Relaxed structures from a DFT study of W at the Σ11 (332)[1-10] symmetric tilt grain boundary in bcc Mo

They can include metastable forms and reference structures, such as a clean host or a free molecule. Learned potentials proposed many of the starting structures, and made any amorphous part.

A bicrystal and its third vector (Mo151W), relaxed in r2SCAN:
152
Lattice="8.9117 5.225 -0.0004 -8.9117 5.225 -0.0011 0.0011 -0.0036 25.9921" pbc="T T T"
Mo 0.001 1.104 0.654
Mo -4.455 6.329 0.654
Mo 0.001 6.329 0.654
Mo 4.457 6.329 0.654
Mo -6.682 4.921 0.966
Mo -2.227 4.92 0.967
Mo 2.229 4.921 0.966
Mo 6.685 4.921 0.966
Mo -4.455 3.463 1.871
Mo 0.002 3.463 1.87
Mo 4.457 3.464 1.872
Mo 0.002 8.689 1.871
Mo -2.227 2.034 2.457
Mo 2.229 2.033 2.456
Mo -2.227 7.259 2.455
Mo 2.229 7.258 2.456
Mo 0.001 0.588 3.154
Mo -4.454 5.813 3.155
Mo 0.002 5.813 3.155
Mo 4.457 5.813 3.154
Mo -6.682 4.404 3.79
Mo -2.226 4.403 3.789
Mo 2.229 4.403 3.789
Mo 6.685 4.404 3.789
Mo -4.455 2.972 4.498
Mo 0.002 2.972 4.498
Mo 4.457 2.971 4.499
Mo 0.002 8.196 4.498
Mo -2.226 1.55 5.149
Mo 2.23 1.55 5.149
Mo -2.226 6.775 5.147
Mo 2.229 6.775 5.149
Mo 0.002 0.121 5.822
Mo -4.454 5.344 5.824
Mo 0.001 5.344 5.824
Mo 4.457 5.346 5.822
Mo -6.682 3.92 6.498
Mo -2.226 3.918 6.498
Mo 2.229 3.92 6.498
Mo 6.685 3.92 6.499
Mo 0.002 2.494 7.172
Mo -4.453 7.72 7.174
Mo 0 7.72 7.174
Mo 4.457 7.719 7.172
Mo -6.682 6.29 7.845
Mo -2.226 6.29 7.847
Mo 2.229 6.29 7.847
Mo 6.686 6.289 7.849
Mo -4.455 4.867 8.499
Mo 0.002 4.867 8.499
Mo 4.456 4.869 8.499
Mo 0.003 10.094 8.498
Mo -2.226 3.437 9.206
Mo 2.229 3.436 9.208
W -2.226 8.663 9.209
Mo 2.231 8.661 9.208
Mo 0.003 2.027 9.842
Mo -4.458 7.249 9.842
Mo 0.005 7.249 9.842
Mo 4.456 7.252 9.842
Mo -6.683 5.805 10.54
Mo -2.226 5.808 10.538
Mo 2.23 5.805 10.541
Mo 6.685 5.811 10.54
Mo -4.454 4.376 11.129
Mo 0.001 4.376 11.129
Mo 4.46 4.376 11.129
Mo 0 9.601 11.128
Mo -2.226 2.922 12.026
Mo 2.229 2.917 12.029
Mo -2.226 8.143 12.013
Mo 2.231 8.142 12.029
Mo 0.002 1.508 12.343
Mo -4.454 6.732 12.345
Mo 0.002 6.732 12.345
Mo 4.458 6.733 12.343
Mo -4.455 4.114 13.652
Mo 0.004 4.114 13.651
Mo 4.457 4.114 13.652
Mo 0.003 9.339 13.651
Mo -6.682 5.523 13.96
Mo -2.226 5.521 13.959
Mo 2.23 5.523 13.962
Mo 6.686 5.522 13.958
Mo 0.002 1.754 14.868
Mo -4.454 6.978 14.869
Mo 0.003 6.978 14.869
Mo 4.458 6.979 14.868
Mo -2.226 3.185 15.452
Mo 2.23 3.185 15.453
Mo -2.226 8.41 15.45
Mo 2.23 8.41 15.453
Mo -4.453 4.629 16.152
Mo 0.002 4.629 16.152
Mo 4.459 4.629 16.152
Mo 0.002 9.854 16.151
Mo -6.681 6.039 16.785
Mo -2.225 6.039 16.785
Mo 2.231 6.039 16.786
Mo 6.686 6.039 16.785
Mo 0.002 2.246 17.494
Mo -4.453 7.471 17.494
Mo 0.002 7.471 17.494
Mo 4.458 7.471 17.494
Mo -2.226 3.668 18.145
Mo 2.23 3.668 18.145
Mo -2.226 8.893 18.144
Mo 2.23 8.893 18.145
Mo -4.454 5.098 18.82
Mo 0.002 5.098 18.82
Mo 4.458 5.098 18.821
Mo 0.002 10.323 18.82
Mo -6.682 6.523 19.493
Mo -2.226 6.523 19.494
Mo 2.23 6.523 19.494
Mo 6.686 6.523 19.494
Mo -4.453 2.723 20.169
Mo 0.002 2.723 20.169
Mo 4.458 2.723 20.17
Mo 0.002 7.948 20.169
Mo -6.681 4.152 20.844
Mo -2.226 4.152 20.844
Mo 2.23 4.152 20.843
Mo 6.686 4.152 20.845
Mo 0.002 0.349 21.495
Mo -4.454 5.574 21.495
Mo 0.002 5.574 21.495
Mo 4.458 5.574 21.495
Mo -2.226 1.781 22.203
Mo 2.23 1.781 22.203
Mo -2.226 7.006 22.203
Mo 2.23 7.006 22.203
Mo -4.453 3.191 22.838
Mo 0.002 3.191 22.837
Mo 4.458 3.191 22.838
Mo 0.002 8.416 22.837
Mo -6.682 4.636 23.536
Mo -2.226 4.636 23.536
Mo 2.23 4.636 23.536
Mo 6.686 4.636 23.537
Mo 0.002 0.841 24.123
Mo -4.454 6.066 24.122
Mo 0.003 6.066 24.122
Mo 4.458 6.066 24.123
Mo -2.225 2.298 25.024
Mo 2.231 2.298 25.024
Mo -2.225 7.523 25.023
Mo 2.231 7.523 25.024
Mo -4.453 3.707 25.339
Mo 0.002 3.707 25.338
Mo 4.459 3.707 25.339
Mo 0.002 8.932 25.338

A bicrystal and its third vector (Mo37W), relaxed in r2SCAN:
38
Lattice="4.4559 0 -0.0003 0 5.225 -0.0024 -0.0019 -0.0122 25.978" pbc="T T T"
Mo 0.002 1.109 0.652
Mo 2.23 4.928 0.958
Mo 0.002 3.474 1.872
Mo 2.23 2.041 2.453
Mo 0.002 0.597 3.151
Mo 2.23 4.411 3.787
Mo 0.002 2.982 4.494
Mo 2.23 1.559 5.145
Mo 0.003 0.131 5.818
Mo 2.23 3.929 6.494
Mo 0.002 2.506 7.171
Mo 2.231 1.077 7.841
Mo 0.003 4.878 8.494
W 2.231 3.453 9.205
Mo 0.003 2.036 9.839
Mo 2.231 0.602 10.535
Mo 0.004 4.389 11.129
Mo 2.23 2.933 12.004
Mo 0.003 1.515 12.346
Mo 4.454 4.101 13.643
Mo 2.226 0.282 13.939
Mo 4.452 1.733 14.867
Mo 2.225 3.169 15.442
Mo 4.453 4.611 16.141
Mo 2.225 0.798 16.778
Mo 4.453 2.227 17.484
Mo 2.225 3.65 18.135
Mo 4.453 5.078 18.809
Mo 2.225 1.278 19.484
Mo 4.453 2.703 20.158
Mo 2.225 4.131 20.831
Mo 4.453 0.33 21.484
Mo 2.225 1.757 22.189
Mo 4.454 3.17 22.825
Mo 2.225 4.611 23.522
Mo 4.453 0.816 24.111
Mo 2.226 2.271 25.004
Mo 4.453 3.684 25.326
